Relaxed crystal structures

BiNiO3 (P21/m), relaxed in r2SCAN+U:
{"group": "P2_1/m", "cell": {"a": 5.317, "b": 7.747, "c": 5.621, "beta": 90.5}, "sites": [["Bi", "2e", 0.0173, 0.25, 0.449], ["Bi", "2e", 0.4705, 0.25, 0.9333], ["Ni", "2a", 0, 0, 0], ["Ni", "2d", 0.5, 0, 0.5], ["O", "2e", 0.6122, 0.25, 0.5728], ["O", "2e", 0.8516, 0.25, 0.0304], ["O", "4f", 0.1991, 0.0685, 0.7061], ["O", "4f", 0.3207, 0.0669, 0.1816]]}

Bi2NiO6 (Pbcn), relaxed in r2SCAN+U:
{"group": "Pbcn", "cell": {"a": 14.58, "b": 5.751, "c": 5.266}, "sites": [["Ni", "4c", 0, 0.1501, 0.25], ["Bi", "8d", 0.1551, 0.3112, 0.7364], ["O", "8d", 0.0863, 0.3908, 0.4004], ["O", "8d", 0.0754, 0.0865, 0.9377], ["O", "8d", 0.2584, 0.0981, 0.5609]]}

Bi2NiO6 (Pbcn), relaxed in r2SCAN+U:
{"group": "Pbcn", "cell": {"a": 4.788, "b": 17.473, "c": 5.326}, "sites": [["Ni", "4c", 0, 0.3866, 0.25], ["Bi", "4c", 0, 0.0536, 0.25], ["Bi", "4c", 0, 0.72, 0.25], ["O", "8d", 0.2689, 0.132, 0.4292], ["O", "8d", 0.2636, 0.4627, 0.4217], ["O", "8d", 0.267, 0.7997, 0.418]]}

BiNiO3 (Pnma), relaxed in r2SCAN+U:
{"group": "Pnma", "cell": {"a": 9.518, "b": 9.315, "c": 11.092}, "sites": [["Bi", "8d", 0.7544, 0.5461, 0.659], ["Bi", "4c", 0.4056, 0.25, 0.0957], ["Bi", "4c", 0.4438, 0.25, 0.6305], ["Ni", "8d", 0.4144, 0.5866, 0.1005], ["Ni", "8d", 0.4403, 0.5895, 0.6079], ["O", "4c", 0.1965, 0.25, 0.1557], ["O", "8d", 0.2006, 0.5749, 0.1618], ["O", "4c", 0.1136, 0.25, 0.4739], ["O", "8d", 0.1164, 0.5759, 0.4732], ["O", "4c", 0.5397, 0.25, 0.7932], ["O", "8d", 0.5396, 0.5816, 0.7823], ["O", "4c", 0.4172, 0.25, 0.4394], ["O", "8d", 0.4165, 0.5753, 0.4253]]}

BiNiO3 (P21/c), relaxed in r2SCAN:
{"group": "P2_1/c", "cell": {"a": 9.197, "b": 11.19, "c": 9.527, "beta": 89.45}, "sites": [["Bi", "4e", 0.3132, 0.657, 0.7559], ["Bi", "4e", 0.9132, 0.6468, 0.7655], ["Bi", "4e", 0.255, 0.1133, 0.411], ["Bi", "4e", 0.246, 0.6067, 0.43], ["Ni", "4e", 0.5864, 0.0966, 0.4131], ["Ni", "4e", 0.9129, 0.1034, 0.4238], ["Ni", "4e", 0.5877, 0.625, 0.4476], ["Ni", "4e", 0.917, 0.6115, 0.4362], ["O", "4e", 0.2429, 0.164, 0.1955], ["O", "4e", 0.577, 0.1595, 0.2047], ["O", "4e", 0.9216, 0.1536, 0.2097], ["O", "4e", 0.2395, 0.478, 0.1174], ["O", "4e", 0.5789, 0.4766, 0.1137], ["O", "4e", 0.9161, 0.4759, 0.1186], ["O", "4e", 0.2551, 0.7835, 0.527], ["O", "4e", 0.5685, 0.7857, 0.5327], ["O", "4e", 0.9255, 0.7848, 0.5155], ["O", "4e", 0.2412, 0.4182, 0.4173], ["O", "4e", 0.5836, 0.4368, 0.4212], ["O", "4e", 0.9203, 0.4299, 0.4162]]}

BiNiO3 (P212121), relaxed in r2SCAN+U:
{"group": "P2_12_12_1", "cell": {"a": 9.427, "b": 9.25, "c": 11.319}, "sites": [["Bi", "4a", 0.7296, 0.5547, 0.9228], ["Bi", "4a", 0.7837, 0.9276, 0.9161], ["Bi", "4a", 0.4294, 0.5818, 0.3545], ["Bi", "4a", 0.4457, 0.2443, 0.8688], ["Ni", "4a", 0.4023, 0.2455, 0.3467], ["Ni", "4a", 0.4113, 0.9186, 0.3423], ["Ni", "4a", 0.4272, 0.59, 0.8495], ["Ni", "4a", 0.4416, 0.9068, 0.8649], ["O", "4a", 0.2018, 0.2521, 0.4163], ["O", "4a", 0.2037, 0.58, 0.4057], ["O", "4a", 0.2022, 0.923, 0.4095], ["O", "4a", 0.1143, 0.2592, 0.725], ["O", "4a", 0.1142, 0.577, 0.7264], ["O", "4a", 0.1318, 0.9216, 0.7218], ["O", "4a", 0.5322, 0.2619, 0.0395], ["O", "4a", 0.5296, 0.5776, 0.0379], ["O", "4a", 0.5338, 0.9099, 0.0339], ["O", "4a", 0.4171, 0.2428, 0.681], ["O", "4a", 0.414, 0.5753, 0.6702], ["O", "4a", 0.4266, 0.9234, 0.6792]]}

Bi4Ni4O11 (Pnma), relaxed in r2SCAN+U:
{"group": "Pnma", "cell": {"a": 9.642, "b": 9.629, "c": 10.731}, "sites": [["Bi", "8d", 0.7448, 0.5572, 0.6615], ["Bi", "4c", 0.4054, 0.25, 0.0821], ["Bi", "4c", 0.4415, 0.25, 0.6476], ["Ni", "8d", 0.4103, 0.57, 0.0973], ["Ni", "8d", 0.4361, 0.5915, 0.6024], ["O", "4c", 0.199, 0.25, 0.1411], ["O", "8d", 0.2136, 0.5628, 0.1652], ["O", "4c", 0.1048, 0.25, 0.5071], ["O", "8d", 0.1124, 0.5757, 0.4594], ["O", "8d", 0.5407, 0.5922, 0.7867], ["O", "4c", 0.4249, 0.25, 0.4524], ["O", "8d", 0.4161, 0.5665, 0.416]]}

BiNiO3 (Pnma), relaxed in r2SCAN:
{"group": "Pnma", "cell": {"a": 9.494, "b": 9.321, "c": 11.062}, "sites": [["Bi", "8d", 0.7541, 0.5477, 0.6592], ["Bi", "4c", 0.4051, 0.25, 0.0957], ["Bi", "4c", 0.4431, 0.25, 0.6313], ["Ni", "8d", 0.4144, 0.5863, 0.1], ["Ni", "8d", 0.4409, 0.5892, 0.6078], ["O", "4c", 0.1936, 0.25, 0.1547], ["O", "8d", 0.2022, 0.5719, 0.1606], ["O", "4c", 0.1146, 0.25, 0.4758], ["O", "8d", 0.1146, 0.5745, 0.4723], ["O", "4c", 0.5427, 0.25, 0.7957], ["O", "8d", 0.5385, 0.5793, 0.7825], ["O", "4c", 0.4199, 0.25, 0.4369], ["O", "8d", 0.4164, 0.5738, 0.4264]]}

Bi4Ni2O9 (P21/c), relaxed in r2SCAN:
{"group": "P2_1/c", "cell": {"a": 9.911, "b": 5.477, "c": 17.097, "beta": 123.28}, "sites": [["Bi", "4e", 0.9644, 0.5008, 0.1313], ["Bi", "4e", 0.6192, 0.485, 0.4198], ["Bi", "4e", 0.2963, 0.5074, 0.7659], ["Bi", "2a", 0, 0, 0], ["Bi", "2d", 0.5, 0, 0.5], ["Ni", "4e", 0.6695, 0.0086, 0.3323], ["Ni", "4e", 0.8232, 0.9959, 0.1622], ["O", "4e", 0.2327, 0.6012, 0.2415], ["O", "4e", 0.8977, 0.6135, 0.5776], ["O", "4e", 0.5576, 0.5979, 0.899], ["O", "4e", 0.2014, 0.1857, 0.1175], ["O", "4e", 0.8365, 0.2068, 0.4508], ["O", "4e", 0.5303, 0.1707, 0.7813], ["O", "4e", 0.0506, 0.1834, 0.2581], ["O", "4e", 0.7216, 0.1802, 0.5945], ["O", "4e", 0.3904, 0.1892, 0.9156]]}

Bi8Ni8O23 (Pmn21), relaxed in r2SCAN:
{"group": "Pmn2_1", "cell": {"a": 9.379, "b": 9.449, "c": 11.077}, "sites": [["Bi", "4b", 0.2989, 0.5255, 0.659], ["Bi", "4b", 0.2967, 0.0075, 0.8423], ["Bi", "2a", 0, 0.1418, 0.1002], ["Bi", "2a", 0, 0.6584, 0.3982], ["Bi", "2a", 0, 0.1968, 0.6281], ["Bi", "2a", 0, 0.6955, 0.8667], ["Ni", "4b", 0.3379, 0.1621, 0.0979], ["Ni", "4b", 0.3359, 0.6676, 0.3965], ["Ni", "4b", 0.3296, 0.2056, 0.605], ["Ni", "4b", 0.3394, 0.6896, 0.892], ["O", "2a", 0, 0.446, 0.3409], ["O", "4b", 0.3166, 0.9474, 0.158], ["O", "4b", 0.3237, 0.4543, 0.3401], ["O", "2a", 0, 0.8701, 0.4716], ["O", "2a", 0, 0.3519, 0.027], ["O", "4b", 0.3175, 0.8659, 0.4659], ["O", "4b", 0.328, 0.3616, 0.0236], ["O", "2a", 0, 0.2884, 0.7958], ["O", "2a", 0, 0.8013, 0.704], ["O", "4b", 0.3304, 0.2788, 0.7803], ["O", "4b", 0.3204, 0.7639, 0.7132], ["O", "2a", 0, 0.1716, 0.4328], ["O", "2a", 0, 0.6838, 0.0648], ["O", "4b", 0.3214, 0.1656, 0.4281], ["O", "4b", 0.3285, 0.6613, 0.0722]]}

Bi8Ni8O23 (Pmc21), relaxed in r2SCAN+U:
{"group": "Pmc2_1", "cell": {"a": 9.434, "b": 10.961, "c": 9.579}, "sites": [["Bi", "4c", 0.3021, 0.4103, 0.75], ["Bi", "4c", 0.7983, 0.0892, 0.2515], ["Bi", "2a", 0, 0.8392, 0.4042], ["Bi", "2b", 0.5, 0.6583, 0.5931], ["Bi", "2a", 0, 0.395, 0.4453], ["Bi", "2b", 0.5, 0.1185, 0.5573], ["Ni", "4c", 0.3357, 0.8514, 0.4138], ["Ni", "4c", 0.825, 0.6552, 0.5899], ["Ni", "4c", 0.3391, 0.357, 0.4363], ["Ni", "4c", 0.8408, 0.1458, 0.5604], ["O", "2a", 0, 0.8999, 0.1966], ["O", "2b", 0.5, 0.6009, 0.8012], ["O", "4c", 0.3238, 0.9133, 0.2011], ["O", "4c", 0.8185, 0.5861, 0.7865], ["O", "2a", 0, 0.2425, 0.1087], ["O", "2b", 0.5, 0.2703, 0.8878], ["O", "4c", 0.3274, 0.2171, 0.1152], ["O", "4c", 0.8267, 0.2841, 0.8873], ["O", "2b", 0.5, 0.9576, 0.4565], ["O", "4c", 0.3338, 0.5343, 0.5391], ["O", "4c", 0.8358, 0.9662, 0.4571], ["O", "2a", 0, 0.2011, 0.4198], ["O", "2b", 0.5, 0.3097, 0.577], ["O", "4c", 0.3236, 0.1723, 0.417], ["O", "4c", 0.8172, 0.3272, 0.5855]]}
